Relaxed structures from a DFT study of the intrinsic stacking fault on (111) in a random zinc-blende GaAs0.25Sb0.75 alloy

They can include metastable forms and reference structures, such as a clean host or a free molecule. Learned potentials proposed many of the starting structures, and made any amorphous part.

The alloy (18 As, 72 Ga and 54 Sb atoms), relaxed in r2SCAN:
144
Lattice="12.7658 -7.3703 0 0 14.7406 0 -2.1276 1.2284 20.8826" pbc="T T T"
Ga 10.742 6.092 0.344
Ga 0.006 2.28 0.403
Ga 4.25 2.442 0.446
Ga 2.104 6.127 0.439
Ga 4.072 9.915 0.36
Ga 2.013 13.464 0.353
Ga 6.373 -1.194 0.483
Ga 8.673 2.523 0.527
Ga 6.385 6.182 0.452
Ga 8.506 9.797 0.45
Ga 0.002 9.927 0.486
Ga 10.675 -1.237 0.552
As 8.61 2.422 3.045
Sb -0.008 2.459 3.042
Sb 10.627 6.096 3.026
As -0.067 9.792 3.006
Sb 4.171 9.84 3.012
Sb 2.083 13.476 3.035
Sb 8.542 -4.87 3.102
Sb 6.421 -1.177 3.129
As 10.641 -1.157 3.067
Sb 4.294 2.445 3.093
Sb 6.437 6.147 3.1
Sb 2.082 6.163 3.071
Ga 10.66 3.576 3.838
Ga -0.106 7.426 3.848
Ga 10.677 -3.511 3.909
Ga 8.628 0.068 3.933
Ga 6.555 3.609 3.86
Ga 4.255 7.371 3.936
Ga 1.942 10.968 3.882
Ga 6.341 11.058 3.931
Ga 4.226 -0.025 4.046
Ga 2.131 3.691 3.958
Ga -0.039 14.729 3.957
Ga 8.557 7.407 4.085
As 8.505 0.027 6.447
As 4.284 0.001 6.532
Sb 6.43 3.66 6.492
Sb 10.615 3.666 6.485
Sb -0.063 7.351 6.518
Sb 2.116 11.059 6.51
Sb 6.394 -3.662 6.562
Sb 10.638 -3.662 6.563
Sb 2.122 3.646 6.588
Sb 4.302 7.396 6.567
As 8.538 7.407 6.595
Sb -0.014 14.736 6.582
Ga 4.242 -2.341 7.346
Ga 8.521 -2.298 7.312
Ga 6.415 1.124 7.278
Ga 8.525 5.035 7.328
Ga 2.234 1.138 7.412
Ga 10.5 1.18 7.372
Ga 4.271 4.901 7.386
Ga 2.1 8.587 7.421
Ga -0.014 12.253 7.426
Ga 6.504 8.576 7.49
Ga 10.563 8.577 7.502
Ga 0.004 4.893 7.569
Sb 6.413 1.21 9.936
As 10.624 -6.108 10.01
Sb 8.56 -2.494 9.954
Sb 10.643 1.168 10.005
Sb 4.222 4.961 10.026
Sb 8.523 4.996 9.96
As 6.453 8.591 9.983
Sb 4.254 12.282 9.991
Sb 2.086 1.236 10.059
As -0.009 4.866 10.071
Sb 2.125 8.553 10.052
Sb -0.003 12.323 10.058
Ga 4.278 2.468 10.846
Ga 6.378 6.265 10.827
Ga 10.636 6.289 10.849
Ga 8.53 9.719 10.785
Ga 4.384 9.754 10.786
Ga 6.425 -1.252 10.853
Ga 10.742 -1.332 10.882
Ga -0.127 2.505 10.912
Ga 8.536 2.497 10.86
Ga -0.021 9.84 10.916
Ga 2.142 -1.224 11.026
Ga 1.987 6.066 10.972
As -0.01 2.471 13.447
Sb 4.216 9.822 13.432
Sb 8.565 -4.937 13.454
Sb 10.715 -1.299 13.527
As 2.096 -1.174 13.5
Sb 6.346 -1.241 13.466
Sb 4.199 2.464 13.468
Sb 8.533 2.482 13.505
As 2.043 6.106 13.472
Sb 6.347 6.167 13.463
Sb 10.678 6.18 13.492
Sb -0.001 9.826 13.559
Ga 2.004 3.735 14.228
Ga 4.143 -0.04 14.301
Ga 8.529 -0.027 14.318
Ga 0.085 0.102 14.28
Ga 4.091 7.292 14.26
Ga 6.394 11.012 14.319
Ga 2.109 11.215 14.305
Ga 10.746 -3.79 14.443
Ga 6.361 3.685 14.361
Ga 0.092 7.324 14.444
Ga 8.512 7.359 14.404
Ga 10.652 3.723 14.523
Sb 6.427 -3.691 16.941
Sb 4.253 -0.011 16.935
Sb 8.597 -0.007 16.939
Sb 2.063 3.717 16.883
Sb 4.181 7.337 16.897
As -0.033 7.358 16.933
Sb -0.034 14.753 16.947
As 10.682 -3.691 16.956
Sb 6.448 3.692 17.001
As 10.658 3.684 17.031
Sb 8.565 7.348 17.037
Sb 2.059 11.05 16.955
Ga 10.75 1.293 17.75
Ga -0.104 4.984 17.741
Ga 8.651 -2.511 17.774
Ga 2.112 1.241 17.806
Ga 6.427 1.196 17.837
Ga 4.248 4.886 17.837
Ga 1.993 8.516 17.757
Ga 6.349 8.564 17.777
Ga 4.246 12.258 17.839
Ga 10.661 -6.006 17.906
Ga -0.12 12.259 17.914
Ga 8.645 4.843 17.984
Sb 8.547 -2.492 20.445
Sb 2.077 1.203 20.438
Sb 10.643 1.295 20.435
Sb -0.036 4.882 20.398
As 10.64 8.547 20.416
Sb 2.084 8.625 20.407
Sb 6.421 8.563 20.411
As -0.113 12.323 20.441
Sb 6.423 1.252 20.497
Sb 4.307 4.907 20.494
As 8.595 4.924 20.508
Sb 4.212 12.29 20.476

The alloy (18 As, 72 Ga and 54 Sb atoms), relaxed in r2SCAN:
144
Lattice="12.7658 -7.3703 0 0 14.7406 0 0 -2.4568 20.8797" pbc="T T T"
Ga 2.01 13.465 0.328
Ga 4.267 2.456 0.422
Ga 8.704 2.566 0.4
Ga 12.764 2.588 0.381
Ga 10.763 6.081 0.351
Ga 6.362 6.166 0.413
Ga 4.076 9.932 0.39
Ga 8.492 -4.923 0.464
Ga 10.692 -1.258 0.548
Ga 6.378 -1.209 0.461
Ga 12.764 -5.068 0.567
Ga 2.092 6.125 0.581
Sb 2.093 -1.209 2.994
Sb 12.733 2.43 3.048
Sb 6.324 6.147 3.047
Sb 10.691 6.162 3.041
Sb 8.544 -4.876 3.116
As 12.754 -4.88 3.078
As 10.717 -1.294 3.058
Sb 6.425 -1.239 3.103
Sb 4.218 2.488 3.06
Sb 8.609 2.469 3.066
As 2.044 6.075 3.069
Sb 4.193 9.815 3.057
Ga 12.763 -0.112 3.831
Ga 10.745 -3.642 3.943
Ga 8.684 -0.069 3.857
Ga 4.244 0.008 3.927
Ga 0.026 0.152 3.928
Ga 2.012 3.705 3.867
Ga 6.41 3.668 3.925
Ga 4.072 7.284 3.87
Ga 8.504 7.361 3.92
Ga 6.357 -3.712 4.048
Ga 2.071 11.072 3.958
Ga 10.685 3.735 4.116
As 6.415 -3.685 6.533
As 10.63 -3.665 6.453
Sb 8.555 -0.019 6.491
Sb 12.733 -0.014 6.481
Sb 2.062 3.651 6.529
Sb 4.247 7.376 6.501
Sb 12.76 -7.355 6.577
Sb 4.242 -0.042 6.567
Sb 6.44 3.698 6.559
As 10.663 3.729 6.617
Sb 8.538 7.389 6.554
Sb 2.107 11.063 6.582
Ga 10.649 -5.984 7.325
Ga 8.542 -2.557 7.279
Ga 10.647 1.353 7.339
Ga 6.378 8.711 7.336
Ga 4.362 -2.545 7.405
Ga 12.625 -2.504 7.366
Ga 6.39 1.209 7.384
Ga 4.234 4.898 7.403
Ga 2.112 8.573 7.411
Ga 8.628 4.893 7.498
Ga 12.688 4.892 7.521
Ga 2.131 1.197 7.576
Sb 8.536 -2.47 9.938
Sb 10.686 -6.174 9.962
Sb 6.345 1.276 10.024
Sb 10.645 1.314 9.97
Sb 0.002 4.856 10
Sb 4.255 4.869 10.038
As 8.577 4.911 9.989
As 12.748 4.949 10.023
Sb 2.12 8.641 10.047
Sb 6.382 8.601 9.984
Sb 4.21 -2.446 10.053
As 2.119 1.181 10.075
Ga 6.399 -1.216 10.848
Ga 8.499 2.583 10.833
Ga 10.655 6.039 10.787
Ga 6.51 6.074 10.782
Ga 8.55 -4.934 10.857
Ga 1.999 -1.18 10.914
Ga 10.663 -1.189 10.861
Ga 0.105 2.356 10.882
Ga 12.763 2.602 10.855
Ga 2.11 6.154 10.902
Ga 4.115 2.384 10.972
Ga 4.267 9.832 11.02
As 2.118 -1.218 13.445
Sb 6.35 6.137 13.426
Sb 8.477 -4.93 13.471
Sb 6.32 -1.226 13.47
Sb 10.665 -1.214 13.504
Sb 0.082 2.383 13.528
As 4.176 2.419 13.473
Sb 8.474 2.48 13.472
Sb 2.133 6.131 13.546
Sb 10.697 6.123 13.452
Sb 0.042 9.857 13.496
As 4.222 9.875 13.498
Ga 4.124 0.05 14.234
Ga 6.27 -3.73 14.297
Ga 10.66 -3.72 14.326
Ga 8.49 -0.01 14.349
Ga 6.219 3.616 14.268
Ga 8.526 7.324 14.326
Ga 4.239 7.521 14.296
Ga 2.211 11.157 14.283
Ga 0.113 -0.105 14.445
Ga 2.226 3.633 14.444
Ga 10.643 3.682 14.396
Ga 0.023 7.395 14.516
Sb 6.38 -3.697 16.93
Sb 10.731 -3.702 16.95
Sb 4.169 0.037 16.889
As 2.094 3.664 16.937
Sb 6.301 3.671 16.907
Sb 4.188 7.354 16.945
As 0.048 -0.002 16.962
Sb 8.575 -0.002 16.981
Sb 10.697 3.69 17.027
As 0.032 7.359 17.02
Sb 8.559 7.361 16.95
Sb 2.088 11.081 16.951
Ga 10.786 -6.208 17.793
Ga 8.559 -2.498 17.835
Ga 4.244 -2.442 17.803
Ga 6.369 1.204 17.787
Ga 2.007 1.305 17.785
Ga 4.099 4.829 17.787
Ga 8.477 4.879 17.805
Ga 0.122 4.965 17.761
Ga 6.37 8.567 17.822
Ga 10.78 1.176 17.91
Ga 2.022 8.581 17.886
Ga 0.023 12.44 17.936
Sb 4.21 -2.478 20.433
Sb 6.435 1.224 20.428
As 10.738 1.268 20.41
Sb 4.176 4.942 20.448
Sb 8.553 4.88 20.446
As 2.034 8.648 20.404
Sb 10.687 -6.196 20.47
Sb 8.564 -2.434 20.493
Sb 2.071 1.209 20.465
Sb 0.025 4.971 20.45
Sb 6.334 8.599 20.454
As 0.002 12.273 20.458

The alloy (18 As, 72 Ga and 54 Sb atoms), relaxed in r2SCAN:
144
Lattice="12.7658 -7.3703 0 0 14.7406 0 2.1276 1.2284 20.8807" pbc="T T T"
Ga 10.781 6.095 0.345
Ga 12.785 -5.103 0.443
Ga 10.684 -1.241 0.429
Ga 4.26 2.461 0.413
Ga 8.679 2.532 0.396
Ga 6.372 6.161 0.424
Ga 8.506 9.804 0.408
Ga 2 13.465 0.359
Ga 6.389 -1.188 0.465
Ga 12.786 2.55 0.506
Ga 4.082 9.901 0.504
Ga 2.087 6.139 0.606
As 12.828 2.422 3.033
Sb 4.239 2.506 3.049
Sb 10.725 6.131 3.032
As 4.142 9.789 3.019
Sb 8.461 9.828 3.043
Sb 2.07 13.464 3.037
Sb 12.8 -4.912 3.099
Sb 6.359 -1.242 3.107
Sb 10.686 -1.195 3.092
Sb 8.58 2.458 3.059
As 2.099 6.213 3.103
Sb 6.335 6.183 3.061
Ga 2.107 10.944 3.846
Ga 10.623 -3.686 3.939
Ga 4.192 0.012 3.924
Ga 12.856 0.073 3.942
Ga 10.809 3.622 3.876
Ga 6.407 3.705 3.935
Ga 2.142 3.856 3.928
Ga 8.541 7.348 3.913
Ga 4.133 7.423 3.856
Ga 6.193 10.956 3.855
Ga 8.518 -0.009 4.047
Ga 12.794 7.391 4.124
As 8.554 0.012 6.532
As 12.75 0.032 6.454
Sb 10.683 3.666 6.504
Sb 4.191 7.348 6.521
Sb 2.09 11.037 6.49
Sb 6.371 11.052 6.491
Sb 10.659 -3.659 6.567
Sb 4.228 0.002 6.559
Sb 6.387 3.648 6.571
Sb 2.115 3.707 6.577
Sb 8.57 7.381 6.551
As 12.782 7.403 6.622
Ga 8.497 -2.339 7.329
Ga 12.773 -2.29 7.328
Ga 10.671 1.134 7.298
Ga 6.485 1.138 7.392
Ga 8.525 4.899 7.399
Ga 12.772 5.033 7.353
Ga 1.985 8.549 7.372
Ga 6.364 8.579 7.404
Ga 4.239 12.255 7.402
Ga 2.046 1.204 7.51
Ga 10.751 8.577 7.498
Ga 4.261 4.886 7.56
Sb 8.504 -2.455 9.979
Sb 12.811 -2.489 9.966
Sb 6.336 1.233 10.045
Sb 10.664 1.214 9.953
As 2.106 1.261 10.016
Sb 8.472 4.959 10.035
Sb 12.769 4.996 9.979
Sb 2.127 8.537 10.003
Sb 6.38 8.549 10.039
As 10.701 8.596 9.989
Sb 4.245 12.323 10.038
As 4.247 4.862 10.065
Ga 12.781 -5.018 10.79
Ga 10.625 6.271 10.836
Ga 8.633 9.76 10.78
Ga 10.674 -1.252 10.861
Ga 4.127 2.501 10.907
Ga 8.523 2.466 10.854
Ga 12.793 2.496 10.871
Ga 2.236 6.038 10.88
Ga 4.235 9.84 10.9
Ga 2.125 13.657 10.85
Ga 6.39 -1.227 11.014
Ga 6.239 6.066 10.972
As 4.251 2.464 13.441
Sb 8.474 9.828 13.425
Sb 12.824 -4.932 13.46
As 6.351 -1.18 13.49
Sb 10.607 -1.24 13.475
Sb 8.453 2.462 13.478
Sb 12.799 2.481 13.511
Sb 2.217 6.072 13.524
As 6.304 6.105 13.472
Sb 10.599 6.175 13.471
Sb 4.261 9.824 13.546
Sb 2.175 13.548 13.492
Ga 6.253 3.734 14.233
Ga 10.648 -3.729 14.329
Ga 8.393 -0.047 14.297
Ga 12.797 -0.029 14.321
Ga 4.346 0.096 14.284
Ga 8.341 7.307 14.267
Ga 6.364 11.211 14.303
Ga 2.248 3.581 14.438
Ga 10.623 3.688 14.35
Ga 4.358 7.325 14.44
Ga 12.772 7.361 14.398
Ga 2.155 11.092 14.525
Sb 8.491 -0.022 16.928
Sb 12.865 -0.012 16.941
As 2.182 3.683 16.95
Sb 6.297 3.718 16.888
As 4.228 7.36 16.931
Sb 8.422 7.356 16.906
Sb 10.67 -3.696 16.952
Sb 4.223 0.002 16.954
Sb 10.71 3.697 16.983
Sb 12.823 7.352 17.028
Sb 6.307 11.041 16.958
As 2.165 11.053 17.035
Ga 12.909 -2.528 17.759
Ga 6.362 1.243 17.814
Ga 10.672 1.189 17.783
Ga 8.495 4.89 17.785
Ga 4.141 5.003 17.771
Ga 6.23 8.522 17.802
Ga 10.607 8.554 17.789
Ga 2.259 8.662 17.753
Ga 8.48 -2.492 17.853
Ga 2.156 1.369 17.892
Ga 4.151 12.253 17.944
Ga 12.92 4.847 17.967
Sb 12.822 -2.516 20.421
As 2.142 1.188 20.397
Sb 6.329 1.204 20.447
Sb 10.677 1.249 20.426
Sb 4.21 4.916 20.445
Sb 8.56 4.908 20.425
Sb 10.684 8.548 20.426
Sb 2.169 8.666 20.44
Sb 8.445 -2.456 20.493
As 12.884 4.93 20.487
Sb 6.309 8.623 20.471
As 4.169 12.312 20.484

The alloy (18 As, 72 Ga and 54 Sb atoms), relaxed in r2SCAN:
144
Lattice="12.7658 -7.3703 0 0 14.7406 0 0 -2.4568 20.8804" pbc="T T T"
Ga 12.763 4.915 0.305
Ga 10.779 -6.225 0.393
Ga 8.534 -2.48 0.43
Ga 1.983 1.156 0.352
Ga 6.337 1.202 0.422
Ga 8.665 4.813 0.364
Ga 4.233 4.914 0.398
Ga 6.413 8.572 0.426
Ga 4.115 12.201 0.372
Ga 10.67 1.38 0.521
Ga 2.109 8.749 0.503
Ga 12.759 -2.412 0.579
Sb 4.224 -2.513 3.043
Sb 2.074 1.251 3.002
As 10.707 1.268 3.05
Sb 8.567 4.848 3.033
Sb 12.751 4.85 2.997
Sb 4.174 4.95 3.037
As 2.063 8.607 3.005
Sb 10.696 -6.124 3.057
Sb 8.579 -2.43 3.083
As 12.75 -2.378 3.081
Sb 6.399 1.233 3.054
Sb 6.353 8.612 3.071
Ga 8.658 0.098 3.849
Ga 0.003 7.402 3.791
Ga 4.22 -0.005 3.913
Ga 1.986 3.746 3.885
Ga 6.351 3.725 3.914
Ga 8.527 7.349 3.91
Ga 4.099 7.457 3.851
Ga 2.092 10.917 3.893
Ga 6.413 -3.655 4.03
Ga 10.767 -3.615 3.978
Ga 0.025 -0.068 3.97
Ga 10.669 3.575 4.038
As 6.431 -3.667 6.532
As 10.629 -3.668 6.487
Sb 8.547 0.011 6.498
Sb 12.738 0.01 6.467
Sb 2.062 3.646 6.549
Sb 4.246 7.41 6.502
Sb 2.107 11.036 6.546
Sb 12.756 -7.398 6.617
Sb 4.247 -0.039 6.567
Sb 6.426 3.717 6.56
As 10.659 3.699 6.576
Sb 8.538 7.395 6.557
Ga 10.653 -5.994 7.345
Ga 8.545 -2.535 7.289
Ga 6.382 8.726 7.345
Ga 4.357 -2.55 7.386
Ga 12.628 -2.489 7.36
Ga 6.382 1.227 7.4
Ga 10.647 1.352 7.358
Ga 4.226 4.921 7.406
Ga 2.11 8.575 7.441
Ga 12.684 4.849 7.517
Ga 8.635 4.887 7.478
Ga 2.131 1.183 7.583
Sb 8.538 -2.461 9.948
Sb 10.689 -6.181 9.979
Sb 4.207 -2.45 10.038
Sb 6.338 1.281 10.036
Sb 10.645 1.311 9.983
Sb 0.003 4.866 9.997
Sb 4.255 4.878 10.043
As 8.582 4.906 9.974
As 12.749 4.925 10.022
Sb 6.391 8.605 9.991
As 2.118 1.176 10.081
Sb 2.121 8.639 10.069
Ga 6.391 -1.215 10.847
Ga 8.498 2.586 10.832
Ga 10.659 6.026 10.787
Ga 6.518 6.075 10.778
Ga 8.555 -4.927 10.867
Ga 1.997 -1.19 10.911
Ga 10.665 -1.187 10.873
Ga 0.107 2.363 10.882
Ga 12.761 2.593 10.875
Ga 2.109 6.155 10.915
Ga 4.11 2.391 10.979
Ga 4.273 9.836 11.021
As 2.119 -1.222 13.442
Sb 6.355 6.143 13.424
Sb 8.482 -4.921 13.482
Sb 6.315 -1.22 13.47
Sb 10.667 -1.203 13.514
Sb 0.084 2.393 13.531
As 4.171 2.428 13.482
Sb 8.469 2.488 13.469
Sb 10.697 6.115 13.453
Sb 0.041 9.858 13.512
As 4.229 9.885 13.497
Sb 2.132 6.14 13.557
Ga 4.12 0.053 14.234
Ga 6.273 -3.722 14.309
Ga 10.665 -3.709 14.334
Ga 8.485 -0.001 14.345
Ga 6.217 3.622 14.272
Ga 8.531 7.325 14.329
Ga 4.243 7.53 14.29
Ga 2.215 11.152 14.286
Ga 0.113 -0.105 14.433
Ga 10.637 3.674 14.409
Ga 2.223 3.645 14.458
Ga 0.024 7.399 14.536
Sb 6.378 -3.697 16.943
As 0.047 -0.013 16.944
Sb 4.158 0.029 16.89
Sb 6.303 3.667 16.912
Sb 4.197 7.362 16.938
Sb 10.731 -3.691 16.956
Sb 8.563 0.003 16.978
As 2.096 3.68 16.951
Sb 10.691 3.658 17.039
Sb 8.57 7.35 16.954
As 0.034 7.358 17.043
Sb 2.09 11.055 16.953
Ga 10.797 -6.201 17.772
Ga 4.229 -2.45 17.807
Ga 8.554 -2.484 17.833
Ga 6.354 1.199 17.788
Ga 1.996 1.314 17.762
Ga 4.115 4.849 17.783
Ga 8.485 4.866 17.812
Ga 0.118 4.975 17.784
Ga 6.383 8.561 17.817
Ga 10.768 1.144 17.938
Ga 2.035 8.56 17.913
Ga 0.02 12.416 17.898
Sb 10.708 -6.179 20.426
Sb 4.185 -2.492 20.424
Sb 2.058 1.223 20.412
Sb 6.408 1.219 20.414
As 10.724 1.221 20.431
Sb 8.57 4.864 20.44
Sb 4.205 4.96 20.428
As 2.054 8.61 20.427
Sb 6.355 8.591 20.433
As 0 12.229 20.39
Sb 8.551 -2.423 20.475
Sb 0.017 4.978 20.471

The alloy (18 As, 72 Ga and 54 Sb atoms), relaxed in r2SCAN:
144
Lattice="12.7658 -7.3703 0 0 14.7406 0 2.1276 1.2284 20.8797" pbc="T T T"
Ga 8.646 4.817 0.344
Ga 12.773 4.935 0.316
Ga 4.103 12.207 0.339
Ga 8.538 -2.459 0.408
Ga 1.971 1.156 0.39
Ga 6.349 1.191 0.449
Ga 4.234 4.911 0.382
Ga 10.789 8.499 0.383
Ga 6.409 8.553 0.407
Ga 10.666 1.345 0.53
Ga 2.101 8.74 0.533
Ga 12.775 -2.395 0.588
Sb 4.177 4.948 3.018
Sb 8.535 4.86 3.002
Sb 12.768 4.893 3.008
As 2.058 8.592 3.05
Sb 6.347 8.583 3.047
Sb 10.712 8.603 3.046
Sb 4.216 12.24 2.992
Sb 8.593 -2.407 3.054
As 12.776 -2.361 3.091
Sb 6.415 1.223 3.092
As 10.696 1.208 3.063
Sb 2.054 1.251 3.055
Ga 10.783 -3.617 3.884
Ga 4.22 -0.009 3.91
Ga 12.764 0.028 3.899
Ga 10.659 3.552 3.866
Ga 6.332 3.723 3.921
Ga 2.007 3.762 3.908
Ga 4.106 7.431 3.881
Ga 8.538 7.361 3.902
Ga 2.107 10.922 3.877
Ga 6.417 11.08 3.881
Ga 8.65 0.078 3.986
Ga 12.771 7.333 4.109
As 12.729 0.014 6.443
Sb 10.686 -3.653 6.538
As 8.585 0.029 6.505
Sb 10.654 3.659 6.51
Sb 4.185 7.348 6.546
Sb 2.089 11.04 6.52
Sb 6.411 11.088 6.522
Sb 4.238 -0.001 6.559
Sb 2.094 3.688 6.576
Sb 6.374 3.662 6.57
Sb 8.564 7.384 6.554
As 12.779 7.391 6.62
Ga 8.539 -2.315 7.338
Ga 10.675 1.134 7.32
Ga 12.773 -2.292 7.356
Ga 6.502 1.144 7.372
Ga 8.511 4.905 7.416
Ga 12.754 5.026 7.354
Ga 1.966 8.541 7.366
Ga 6.367 8.596 7.407
Ga 4.25 12.259 7.416
Ga 2.045 1.193 7.513
Ga 10.754 8.581 7.485
Ga 4.244 4.879 7.564
Sb 12.815 -2.487 9.988
Sb 8.53 -2.443 9.987
Sb 6.343 1.238 10.028
Sb 10.669 1.216 9.97
As 2.109 1.253 10.017
Sb 8.468 4.966 10.047
Sb 12.763 4.994 9.982
Sb 2.121 8.536 10.001
Sb 6.385 8.559 10.043
As 10.703 8.602 9.978
Sb 4.255 12.325 10.05
As 4.24 4.861 10.069
Ga 12.784 -5.024 10.788
Ga 10.623 6.279 10.836
Ga 8.641 9.767 10.782
Ga 10.684 -1.244 10.889
Ga 4.128 2.497 10.903
Ga 8.521 2.468 10.855
Ga 12.794 2.497 10.881
Ga 2.236 6.041 10.893
Ga 4.232 9.838 10.899
Ga 2.123 13.65 10.853
Ga 6.404 -1.218 11.01
Ga 6.232 6.072 10.975
As 4.245 2.459 13.437
Sb 8.479 9.828 13.428
Sb 12.822 -4.944 13.455
As 6.355 -1.174 13.488
Sb 10.605 -1.239 13.5
Sb 8.442 2.462 13.477
Sb 12.793 2.478 13.52
Sb 2.21 6.073 13.537
As 6.294 6.11 13.478
Sb 10.594 6.176 13.471
Sb 4.255 9.821 13.546
Sb 2.169 13.54 13.497
Ga 6.243 3.736 14.23
Ga 10.659 -3.732 14.334
Ga 8.393 -0.039 14.315
Ga 12.794 -0.027 14.342
Ga 4.343 0.093 14.282
Ga 10.613 3.688 14.344
Ga 8.339 7.306 14.274
Ga 6.366 11.215 14.285
Ga 2.24 3.577 14.432
Ga 12.77 7.353 14.408
Ga 4.349 7.328 14.455
Ga 2.151 11.085 14.53
Sb 8.499 -0.007 16.95
As 2.177 3.677 16.942
Sb 6.284 3.721 16.883
As 4.224 7.368 16.949
Sb 8.43 7.355 16.915
Sb 6.326 11.054 16.934
Sb 10.703 -3.698 16.957
Sb 4.226 0 16.953
Sb 12.862 -0.003 16.963
Sb 10.697 3.702 16.975
Sb 12.827 7.342 17.041
As 2.16 11.05 17.039
Ga 8.514 -2.493 17.821
Ga 12.931 -2.514 17.785
Ga 10.679 1.213 17.812
Ga 6.354 1.25 17.816
Ga 8.479 4.881 17.784
Ga 4.124 4.999 17.765
Ga 6.239 8.541 17.778
Ga 10.618 8.555 17.796
Ga 2.249 8.668 17.778
Ga 2.156 1.365 17.887
Ga 4.16 12.242 17.916
Ga 12.901 4.829 17.962
Sb 8.483 -2.469 20.437
Sb 12.846 -2.494 20.443
As 2.137 1.176 20.376
Sb 6.308 1.208 20.437
Sb 10.675 1.269 20.449
Sb 4.184 4.901 20.419
Sb 8.529 4.889 20.409
Sb 10.701 8.549 20.419
Sb 6.32 8.644 20.422
As 4.173 12.285 20.429
As 12.855 4.899 20.464
Sb 2.148 8.665 20.465

The alloy (18 As, 72 Ga and 54 Sb atoms), relaxed in r2SCAN:
144
Lattice="12.7658 -7.3703 0 0 14.7406 0 -2.1276 1.2284 20.8798" pbc="T T T"
Ga 0.006 12.288 0.282
Ga 8.542 -2.46 0.421
Ga 1.994 1.153 0.391
Ga 8.652 4.837 0.373
Ga 4.231 4.919 0.397
Ga 10.761 8.504 0.383
Ga 6.428 8.552 0.43
Ga 4.106 12.217 0.367
Ga 6.34 1.186 0.463
Ga 10.66 1.35 0.51
Ga 0.004 4.962 0.543
Ga 2.111 8.745 0.512
Sb 10.663 -6.129 3.048
As 10.691 1.206 3.036
Sb 8.548 4.896 3.044
As -0.002 4.998 3.034
Sb 4.165 4.962 3.034
As 2.063 8.596 3.021
Sb 0 12.223 2.952
Sb 4.219 12.254 3.034
Sb 8.599 -2.418 3.07
Sb 2.084 1.248 3.055
Sb 6.403 1.217 3.109
Sb 6.373 8.582 3.077
Ga 0 7.379 3.808
Ga 6.42 -3.662 3.911
Ga 10.802 -3.616 3.902
Ga 10.666 3.539 3.864
Ga 6.336 3.732 3.894
Ga 1.974 3.77 3.887
Ga 4.113 7.465 3.876
Ga 2.101 10.916 3.871
Ga -0.013 14.675 3.941
Ga 4.229 -0.007 4.032
Ga 8.651 0.075 3.969
Ga 8.533 7.379 4.072
As 4.288 0.008 6.535
As 8.504 0.028 6.481
Sb 2.096 3.658 6.547
Sb 6.381 3.694 6.529
Sb 10.612 3.667 6.511
Sb -0.04 7.331 6.503
Sb 4.273 7.409 6.535
Sb 2.14 11.053 6.516
Sb 10.657 -3.682 6.571
Sb 6.41 -3.641 6.557
As 8.526 7.41 6.596
Sb -0.014 14.718 6.579
Ga 8.54 -2.302 7.326
Ga 6.408 1.141 7.292
Ga 8.509 5.042 7.337
Ga 4.252 -2.333 7.359
Ga 2.228 1.148 7.39
Ga 10.518 1.17 7.367
Ga 4.224 4.926 7.401
Ga 2.096 8.588 7.443
Ga -0.001 12.241 7.43
Ga 6.486 8.585 7.468
Ga 10.563 8.563 7.508
Ga 0.007 4.886 7.592
Sb 6.409 1.219 9.948
As 10.622 -6.116 10.014
Sb 4.263 -2.452 10
Sb 8.569 -2.497 9.966
Sb 2.083 1.244 10.041
Sb 10.652 1.164 10.002
Sb 4.2 4.973 10.038
Sb 8.515 4.999 9.968
As 6.445 8.594 9.967
As -0.01 4.867 10.089
Sb 2.122 8.556 10.069
Sb 0.002 12.32 10.061
Ga 4.268 2.474 10.848
Ga 6.367 6.272 10.824
Ga 8.526 9.713 10.781
Ga 4.388 9.757 10.786
Ga 10.744 -1.33 10.897
Ga 6.435 -1.247 10.863
Ga -0.128 2.5 10.911
Ga 8.544 2.495 10.858
Ga 10.638 6.282 10.852
Ga -0.021 9.841 10.926
Ga 2.146 -1.215 11.021
Ga 1.979 6.072 10.998
As -0.006 2.461 13.444
Sb 4.23 9.821 13.431
Sb 8.569 -4.944 13.45
Sb 10.723 -1.297 13.541
As 2.102 -1.173 13.496
Sb 6.359 -1.239 13.478
Sb 4.193 2.462 13.471
Sb 8.544 2.479 13.503
As 2.044 6.107 13.493
Sb 6.345 6.173 13.463
Sb 10.685 6.171 13.495
Sb 0.005 9.823 13.566
Ga 1.996 3.733 14.237
Ga 4.147 -0.042 14.306
Ga 8.538 -0.024 14.335
Ga 0.088 0.095 14.287
Ga 6.362 3.685 14.338
Ga 4.091 7.299 14.277
Ga 6.405 11.012 14.327
Ga 2.12 11.214 14.29
Ga 10.751 -3.794 14.434
Ga 8.517 7.354 14.403
Ga 10.659 3.717 14.532
Ga 0.096 7.327 14.465
As 10.683 -3.694 16.943
Sb 4.243 -0.014 16.943
Sb 2.032 3.719 16.891
Sb 4.171 7.347 16.917
Sb 2.072 11.052 16.937
Sb 6.437 -3.695 16.95
Sb 8.6 -0.001 16.958
Sb 6.434 3.697 16.971
As 10.665 3.684 17.04
Sb 8.569 7.345 17.037
As -0.033 7.367 16.956
Sb -0.04 14.744 16.957
Ga 8.667 -2.514 17.772
Ga 2.1 1.243 17.806
Ga 6.417 1.209 17.814
Ga 10.755 1.3 17.774
Ga 4.227 4.879 17.806
Ga -0.131 4.996 17.762
Ga 1.987 8.541 17.782
Ga 6.357 8.555 17.78
Ga 4.254 12.247 17.837
Ga 10.66 -6.001 17.904
Ga -0.091 12.244 17.908
Ga 8.633 4.832 17.954
Sb 8.58 -2.497 20.425
Sb 2.061 1.202 20.425
Sb -0.06 4.896 20.411
Sb 4.279 4.892 20.439
Sb 6.441 8.548 20.401
Sb 2.081 8.648 20.428
As 10.644 8.553 20.397
As -0.069 12.29 20.418
Sb 6.411 1.267 20.453
Sb 10.66 1.298 20.456
As 8.587 4.903 20.451
Sb 4.228 12.272 20.459
